Relaxed point defects in Ta2W2O11 (R-3m)

Each is one defect in a periodic cell, named by the atoms that it adds and removes. Nearby atoms may have rearranged, and its site needn't be the most stable one. Unless it was free, the lattice is the bulk crystal's, which may come from another functional.

S in place of one Ta atom (O44STa7W8, charge +1), loosely relaxed in r2SCAN+rVV10:
60
Lattice="-5.644 -3.2586 8.3274 0 6.5172 8.3274 -5.644 3.2586 -8.3274" pbc="T T T"
O -5.681 4.13 -5.961
O -5.883 2.184 -4.48
S -5.65 3.621 -4.501
O -4.354 3.996 -3.976
O -6.77 4.324 -3.864
O -4.314 1.128 -2.322
O -6.966 0.953 -2.098
O -9.906 0.817 -1.853
O -1.465 0.806 -1.937
O -8.458 3.36 -1.77
O -7.127 5.791 -1.652
O -5.632 8.283 -1.72
W -2.884 1.751 -1.394
W -8.422 1.638 -1.27
W -5.564 6.56 -1.176
O -5.548 3.191 -0.437
O -3.08 1.474 0.296
O -8.335 1.573 0.456
O -5.36 6.36 0.518
W -5.62 3.234 1.294
O -7.106 4.113 1.841
O -5.604 1.578 1.97
O -4.136 3.999 1.957
O -9.913 3.717 2.051
O -4.018 -0.733 2.161
O -1.421 3.576 2.261
Ta -8.495 4.925 3.082
Ta -2.815 4.929 3.17
Ta -5.588 -0.007 3.256
O -7.126 6.059 3.805
O -4.25 5.968 3.897
O -7.05 0.82 4.23
O -8.342 3.332 4.157
O -9.889 5.668 4.16
O -1.389 5.681 4.2
O -5.594 -1.611 4.279
O -4.159 0.903 4.306
O -2.985 3.402 4.452
Ta -5.696 6.709 4.888
Ta -8.205 1.833 5.325
Ta -2.945 1.793 5.418
O -5.778 5.13 5.977
O -9.817 2.497 6.329
O -6.872 2.677 6.354
O -8.328 0.26 6.591
O -4.264 2.347 6.732
W -5.463 3.685 7.08
O -3.827 4.777 7.616
O -8.325 4.973 7.822
O -5.792 -0.605 8.266
O -5.973 3.675 8.73
O -1.543 5.252 9.224
W -3.16 4.72 9.324
W -8.115 4.694 9.537
O -3.172 3.006 9.934
W -5.664 -0.557 9.972
O -8.142 2.884 10.042
O -9.501 5.332 10.308
O -6.763 5.723 10.268
Ta -5.629 3.238 13.544

S in place of one Ta atom (O44STa7W8, charge -1), loosely relaxed in r2SCAN+rVV10:
60
Lattice="-5.644 -3.2586 8.3274 0 6.5172 8.3274 -5.644 3.2586 -8.3274" pbc="T T T"
S -5.658 3.205 -4.625
O -5.66 1.783 -3.979
O -6.926 3.826 -4.025
O -4.491 3.919 -3.888
O -9.915 0.865 -1.896
O -4.258 0.859 -1.853
O -4.175 5.759 -1.86
O -7.038 0.828 -1.764
O -1.362 0.829 -1.782
O -2.881 3.38 -1.774
O -5.671 8.251 -1.768
W -5.699 6.518 -1.285
W -8.492 1.75 -1.225
W -2.827 1.694 -1.176
O -5.779 3.276 -0.421
O -5.788 6.336 0.43
O -2.959 1.709 0.544
O -8.494 1.808 0.498
W -5.671 3.333 1.311
O -7.1 -0.661 1.787
O -4.189 4.199 1.834
O -5.666 1.678 2.007
O -7.074 4.187 2.011
O -0.206 1.992 2.141
O -8.444 6.527 2.1
O -3.008 6.671 2.093
Ta -5.681 -0.054 3.094
Ta -8.529 4.926 3.23
Ta -2.829 4.957 3.158
O -2.755 3.181 3.939
O -7.225 0.669 4.075
O -4.19 0.696 4.07
O -8.527 3.193 4.156
O -4.31 5.695 4.195
O -9.955 5.643 4.275
O -7.102 5.7 4.348
O -1.485 5.697 4.29
Ta -8.472 1.594 5.147
Ta -2.874 1.653 5.057
Ta -5.656 6.504 5.248
O -4.275 2.535 6.115
O -6.964 2.205 6.244
O -1.446 2.445 6.242
O -2.884 0.171 6.46
O -5.457 5.025 6.525
W -5.707 3.287 7.013
O -7.52 4.163 7.744
O -2.82 4.676 7.792
O -5.682 -0.128 7.904
O -5.288 2.953 8.655
O -9.669 5.606 8.878
W -8.241 4.746 9.277
W -2.925 4.857 9.525
W -5.688 0.214 9.62
O -1.573 5.797 9.998
O -7.148 1.23 10.102
O -4.467 5.734 10.054
O -4.114 0.931 10.224
O -5.707 4.846 12.446
Ta -5.688 3.286 13.578

S in place of one Ta atom (O44STa7W8, atomic moments summing to 0.8 μB), loosely relaxed in r2SCAN+rVV10:
60
Lattice="-5.644 -3.2586 8.3274 0 6.5172 8.3274 -5.644 3.2586 -8.3274" pbc="T T T"
S -5.578 3.349 -4.527
O -6.846 4.028 -4.115
O -5.7 1.939 -4.042
O -4.409 4.016 -3.968
O -6.987 0.806 -1.865
O -4.272 0.874 -1.944
O -8.378 3.274 -1.909
O -7.016 5.65 -1.902
O -9.931 0.787 -1.842
O -1.4 0.763 -1.84
O -5.681 8.194 -1.824
W -2.82 1.7 -1.271
W -8.454 1.615 -1.231
W -5.567 6.497 -1.246
O -5.59 3.281 -0.442
O -2.914 1.695 0.449
O -8.41 1.675 0.496
O -5.595 6.405 0.474
W -5.628 3.261 1.292
O -5.62 1.581 1.918
O -7.076 4.116 1.92
O -4.181 4.084 1.949
O -11.243 1.562 2.006
O -1.461 4.034 1.977
O -4.188 8.904 2.116
Ta -8.495 4.91 3.145
Ta -5.637 -0.032 3.164
Ta -2.777 4.91 3.162
O -4.125 0.773 4.124
O -4.245 5.78 4.148
O -7.061 5.888 4.059
O -5.641 -1.621 4.218
O -7.048 0.829 4.165
O -8.422 3.286 4.186
O -9.874 5.701 4.203
O -1.406 5.705 4.216
O -2.854 3.269 4.257
Ta -5.659 6.528 5.137
Ta -2.841 1.636 5.192
Ta -8.211 1.78 5.317
O -5.812 5.006 6.323
O -6.855 2.537 6.382
O -8.399 0.14 6.453
O -4.185 2.193 6.473
O -9.707 2.45 6.473
W -5.363 3.426 7.127
O -3.625 4.468 7.586
O -5.678 -0.179 7.928
O -8.656 4.992 7.937
O -5.719 3.28 8.8
W -3.07 4.751 9.304
O -1.578 5.574 9.251
W -5.63 -0.094 9.667
W -8.48 4.896 9.669
O -4.162 0.838 10.239
O -8.415 3.151 10.214
O -2.831 3.192 10.167
O -6.948 5.733 10.223
O -4.236 5.752 10.238
Ta -5.636 3.26 13.546

Cl in place of one O atom (ClO43Ta8W8, charge +1), loosely relaxed in r2SCAN+rVV10:
60
Lattice="-5.644 -3.2586 8.3274 0 6.5172 8.3274 -5.644 3.2586 -8.3274" pbc="T T T"
Ta -5.667 3.262 -5.067
O -4.249 4.074 -4.072
O -5.876 1.741 -3.947
O -8.29 3.245 -2.147
O -4.267 0.771 -1.925
O -7.121 5.695 -1.912
O -5.67 8.214 -1.913
O -1.3 0.791 -1.821
O -2.808 3.302 -1.779
O -4.192 5.677 -1.801
O -7.064 0.83 -1.588
W -8.602 1.714 -1.309
W -5.671 6.538 -1.259
W -2.811 1.585 -1.244
O -5.838 3.326 -0.405
O -2.903 1.498 0.473
O -8.755 1.805 0.514
O -5.703 6.558 0.47
W -5.637 3.284 1.31
O -9.558 4.056 1.738
O -11.092 1.376 1.76
O -4.082 4.085 1.778
O -5.685 1.584 1.874
O -6.954 4.18 2.124
O -4.265 8.823 2.124
Ta -5.664 0.017 3.19
Ta -3.089 5.046 3.228
Ta -8.488 4.908 3.26
O -1.408 1.062 4.002
O -2.928 3.379 4.133
O -4.491 5.839 4.08
O -5.697 -1.624 4.164
O -7.074 0.827 4.208
O -4.26 0.874 4.159
O -8.49 3.267 4.244
O -1.599 5.78 4.164
O -7.274 5.829 4.393
Ta -2.828 1.73 5.082
Ta -8.466 1.631 5.237
Ta -5.824 6.619 5.335
O -9.769 7.188 6.184
O -5.646 4.957 6.441
O -7.078 2.413 6.542
O -4.158 2.37 6.489
W -5.597 3.277 7.086
O -4.935 -0.414 7.464
O -2.811 4.877 7.914
O -8.613 5.024 7.926
O -5.564 3.371 8.806
W -4.888 -0.432 9.231
Cl -6.868 0.702 9.518
W -8.477 4.864 9.639
W -2.82 4.892 9.647
O -8.382 3.116 10.104
O -7.035 5.764 10.205
O -2.796 3.214 10.288
O -4.283 5.742 10.26
O -1.355 5.725 10.271
O -4.459 2.316 12.324
Ta -5.731 3.225 13.413

Cl in place of one O atom (ClO43Ta8W8, charge -1), loosely relaxed in r2SCAN+rVV10:
60
Lattice="-5.644 -3.2586 8.3274 0 6.5172 8.3274 -5.644 3.2586 -8.3274" pbc="T T T"
Ta -5.651 3.27 -5.109
O -5.821 1.843 -3.906
O -8.317 3.298 -2.259
O -4.344 0.739 -1.866
O -2.911 3.276 -1.861
O -7.106 5.629 -1.877
O -1.376 0.8 -1.768
O -4.179 5.677 -1.789
O -7.239 0.912 -1.682
W -2.904 1.586 -1.224
W -8.902 1.879 -1.204
W -5.681 6.508 -1.249
O -5.709 3.464 -0.387
O -3.029 1.533 0.494
O -5.729 6.596 0.481
O -8.412 2.046 0.618
W -5.654 3.265 1.33
O -11.039 1.122 1.507
O -5.736 1.527 1.81
O -9.592 3.92 1.948
O -4.12 4.002 1.928
O -7.045 8.884 2.01
O -6.932 4.2 2.145
O -4.235 8.69 2.191
Ta -5.665 0.038 3.19
Ta -8.552 4.886 3.226
Ta -3.119 5.062 3.328
O -1.369 1.146 3.884
O -9.882 0.937 4.139
O -4.256 0.971 4.057
O -4.492 5.896 4.132
O -7.082 0.854 4.186
O -1.604 5.912 4.168
O -5.625 -1.536 4.284
O -2.862 3.452 4.261
O -7.27 5.925 4.26
O -8.425 3.343 4.363
Ta -2.787 1.679 5.066
Ta -8.47 1.652 5.234
Ta -6.027 6.717 5.426
O -4.151 2.472 6.415
O -5.771 4.943 6.382
O -0.12 4.888 6.361
O -9.938 7.09 6.46
O -7.071 2.331 6.564
W -5.615 3.281 7.052
O -4.835 -0.139 7.368
O -2.815 4.931 7.905
O -8.616 4.925 7.958
O -5.522 3.429 8.77
W -4.697 -0.636 9.167
Cl -6.753 0.545 9.527
W -2.856 4.846 9.637
W -8.46 4.756 9.67
O -8.38 3.001 10.068
O -2.882 3.136 10.169
O -7.022 5.654 10.271
O -4.301 5.702 10.276
O -4.424 2.427 12.408
Ta -5.74 3.274 13.471

Cl in place of one O atom (ClO43Ta8W8, atomic moments summing to 0.9 μB), loosely relaxed in r2SCAN+rVV10:
60
Lattice="-5.644 -3.2586 8.3274 0 6.5172 8.3274 -5.644 3.2586 -8.3274" pbc="T T T"
Ta -5.663 3.338 -5.121
O -5.87 1.752 -4.001
O -4.266 4.098 -4.037
O -8.298 3.234 -2.118
O -4.251 0.778 -1.977
O -7.118 5.693 -1.894
O -5.67 8.203 -1.909
O -1.298 0.769 -1.805
O -2.791 3.297 -1.782
O -4.185 5.67 -1.761
O -7.021 0.818 -1.621
W -2.812 1.577 -1.254
W -8.567 1.673 -1.322
W -5.67 6.534 -1.24
O -5.833 3.335 -0.403
O -2.938 1.486 0.462
O -8.727 1.767 0.487
O -5.714 6.563 0.488
W -5.628 3.273 1.314
O -11.112 1.382 1.808
O -9.52 4.067 1.762
O -4.07 4.062 1.765
O -5.688 1.572 1.878
O -4.244 8.794 2.148
O -6.901 4.187 2.165
Ta -5.674 0.016 3.206
Ta -8.519 4.89 3.227
Ta -3.043 5.008 3.201
O -1.448 1.047 4.038
O -4.467 5.829 4.014
O -5.718 -1.617 4.186
O -7.092 0.84 4.201
O -4.289 0.873 4.191
O -2.981 3.381 4.186
O -1.594 5.775 4.176
O -8.499 3.281 4.274
O -7.292 5.855 4.354
Ta -2.839 1.715 5.109
Ta -8.472 1.639 5.249
Ta -5.808 6.632 5.235
O -9.739 7.153 6.161
O -5.625 4.94 6.358
O -4.161 2.366 6.538
O -7.082 2.415 6.551
W -5.602 3.297 7.082
O -4.999 -0.453 7.425
O -2.822 4.898 7.906
O -8.626 5.015 7.915
O -5.58 3.457 8.799
W -4.864 -0.424 9.181
W -8.471 4.869 9.635
W -2.825 4.899 9.643
Cl -6.862 0.725 9.661
O -8.407 3.128 10.1
O -1.36 5.726 10.249
O -7.026 5.769 10.21
O -2.789 3.221 10.268
O -4.277 5.743 10.298
O -4.469 2.332 12.323
Ta -5.728 3.222 13.423

Cr in place of one Ta atom (CrO44Ta7W8, charge +1), loosely relaxed in r2SCAN+rVV10:
60
Lattice="-5.644 -3.2586 8.3274 0 6.5172 8.3274 -5.644 3.2586 -8.3274" pbc="T T T"
O -6.931 2.517 -6.212
O -4.352 2.52 -6.218
O -5.64 4.75 -6.214
Cr -5.645 3.258 -4.907
O -5.638 1.765 -4.13
O -6.933 4.007 -4.127
O -4.343 4.008 -4.13
O -9.916 0.792 -1.95
O -6.998 0.792 -1.923
O -4.285 0.797 -1.927
O -1.367 0.784 -1.945
O -8.459 3.318 -1.923
O -2.839 3.314 -1.925
O -7.096 5.666 -1.927
O -4.191 5.658 -1.922
O -5.647 8.198 -1.945
W -8.47 1.627 -1.302
W -2.81 1.625 -1.301
W -5.641 6.528 -1.3
O -5.643 3.259 -0.505
O -8.491 1.613 0.427
O -2.795 1.613 0.429
O -5.643 6.547 0.429
W -5.645 3.258 1.224
O -5.636 1.569 1.836
O -7.103 4.109 1.838
O -4.183 4.102 1.841
Ta -5.643 -0.019 3.098
Ta -8.482 4.898 3.099
Ta -2.805 4.898 3.097
O -7.065 0.821 4.135
O -4.216 0.817 4.129
O -8.467 3.247 4.135
O -2.819 3.243 4.132
O -7.043 5.714 4.131
O -4.245 5.707 4.137
Ta -8.422 1.654 5.154
Ta -2.87 1.661 5.158
Ta -5.64 6.46 5.159
O -4.185 2.405 6.446
O -7.114 2.41 6.453
O -5.657 4.952 6.453
W -5.647 3.257 7.064
O -5.646 -0.255 7.95
O -8.687 5.012 7.949
O -2.599 5.016 7.951
O -5.644 3.256 8.779
W -5.645 -0.154 9.68
W -8.601 4.966 9.679
W -2.685 4.967 9.68
O -7.096 0.793 10.201
O -4.193 0.791 10.202
O -8.507 3.238 10.207
O -2.774 3.239 10.203
O -7.056 5.75 10.202
O -4.228 5.754 10.199
O -7.057 2.442 12.437
O -4.23 2.442 12.436
O -5.644 4.89 12.435
Ta -5.642 3.259 13.432

Cr in place of one Ta atom (CrO44Ta7W8, charge -3, atomic moments summing to 3.5 μB), loosely relaxed in r2SCAN+rVV10:
60
Lattice="-5.644 -3.2586 8.3274 0 6.5172 8.3274 -5.644 3.2586 -8.3274" pbc="T T T"
Cr -5.644 3.259 -5.174
O -5.639 1.661 -4.139
O -7.025 4.06 -4.137
O -4.267 4.053 -4.137
O -9.924 0.786 -1.872
O -7.018 0.78 -1.862
O -4.285 0.77 -1.85
O -1.359 0.802 -1.888
O -8.477 3.306 -1.861
O -2.802 3.287 -1.866
O -4.197 5.703 -1.865
O -5.628 8.194 -1.892
O -7.119 5.678 -1.85
W -8.47 1.626 -1.247
W -2.822 1.614 -1.235
W -5.656 6.522 -1.235
O -5.67 3.244 -0.504
O -8.454 1.635 0.489
O -2.815 1.648 0.506
O -5.623 6.512 0.506
W -5.635 3.266 1.235
O -5.656 1.595 1.875
O -7.095 4.083 1.869
O -4.172 4.11 1.853
Ta -5.644 0.002 3.169
Ta -8.464 4.886 3.169
Ta -2.816 4.891 3.161
O -7.066 0.797 4.143
O -4.215 0.802 4.144
O -8.487 3.256 4.142
O -2.802 3.264 4.141
O -7.056 5.724 4.143
O -4.218 5.715 4.143
Ta -8.553 1.578 5.101
Ta -2.738 1.585 5.093
Ta -5.639 6.611 5.093
O -7.11 2.411 6.421
O -4.188 2.406 6.399
O -5.654 4.942 6.396
W -5.645 3.256 7.003
O -5.639 -0.177 7.889
O -8.617 4.98 7.888
O -2.681 4.969 7.873
O -5.645 3.257 8.742
W -5.639 -0.054 9.625
W -8.512 4.921 9.624
W -2.77 4.919 9.618
O -7.099 0.849 10.189
O -4.177 0.846 10.167
O -8.46 3.206 10.191
O -2.837 3.212 10.193
O -7.001 5.737 10.168
O -4.282 5.714 10.192
O -5.638 -1.668 10.334
O -9.911 5.73 10.329
O -1.366 5.729 10.324
O -7.052 2.445 12.474
O -4.234 2.444 12.486
O -5.644 4.886 12.486
Ta -5.643 3.258 13.482

Cr in place of one Ta atom (CrO44Ta7W8, charge -2, atomic moments summing to 2.7 μB), loosely relaxed in r2SCAN+rVV10:
60
Lattice="-5.644 -3.2586 8.3274 0 6.5172 8.3274 -5.644 3.2586 -8.3274" pbc="T T T"
Cr -5.647 3.249 -5.163
O -5.644 1.645 -4.132
O -7.027 4.046 -4.126
O -4.261 4.04 -4.117
O -9.929 0.777 -1.887
O -7.018 0.774 -1.854
O -4.267 0.777 -1.853
O -1.356 0.77 -1.881
O -8.475 3.299 -1.853
O -7.097 5.679 -1.858
O -4.187 5.674 -1.854
O -5.648 8.202 -1.88
O -2.814 3.3 -1.847
W -8.474 1.617 -1.246
W -2.808 1.616 -1.242
W -5.641 6.52 -1.245
O -5.647 3.25 -0.483
O -8.456 1.628 0.489
O -2.83 1.624 0.492
O -5.645 6.488 0.489
W -5.643 3.253 1.249
O -5.636 1.573 1.868
O -7.096 4.098 1.865
O -4.183 4.095 1.859
O -11.284 1.588 2.029
Ta -5.643 -0.01 3.168
Ta -8.463 4.876 3.174
Ta -2.821 4.878 3.168
O -7.065 0.784 4.142
O -4.221 0.783 4.14
O -8.489 3.244 4.139
O -2.806 3.249 4.143
O -9.881 5.691 4.164
O -7.063 5.703 4.151
O -4.222 5.698 4.154
O -1.406 5.693 4.164
Ta -8.547 1.57 5.104
Ta -2.739 1.575 5.1
Ta -5.639 6.599 5.106
O -7.107 2.406 6.402
O -4.183 2.4 6.399
O -5.647 4.94 6.417
W -5.642 3.247 7.004
O -5.648 -0.199 7.904
O -8.638 4.959 7.902
O -2.66 4.958 7.902
O -5.64 3.233 8.742
W -5.64 -0.061 9.64
W -8.517 4.911 9.638
W -2.775 4.905 9.638
O -7.103 0.839 10.198
O -4.174 0.842 10.187
O -8.468 3.199 10.209
O -2.814 3.191 10.205
O -7 5.73 10.182
O -4.287 5.727 10.187
O -9.914 5.722 10.341
O -1.378 5.72 10.337
O -5.646 4.871 12.484
Ta -5.643 3.248 13.481
